Relaxed crystal structures

Th2C2Te (C2/c), relaxed in HSE06:
{"group": "C2/c", "cell": {"a": 14.909, "b": 4.305, "c": 6.823, "beta": 100.03}, "sites": [["Th", "8f", 0.156, 0.1998, 0.1483], ["C", "8f", 0.223, 0.3692, 0.5309], ["Te", "4e", 0, 0.7034, 0.25]]}

Th2C2Te (C2/m), relaxed in HSE06:
{"group": "C2/m", "cell": {"a": 7.771, "b": 3.903, "c": 7.738, "beta": 112.39}, "sites": [["Th", "4i", 0.7097, 0, 0.182], ["C", "4i", 0.9331, 0, 0.0424], ["Te", "2d", 0, 0.5, 0.5]]}
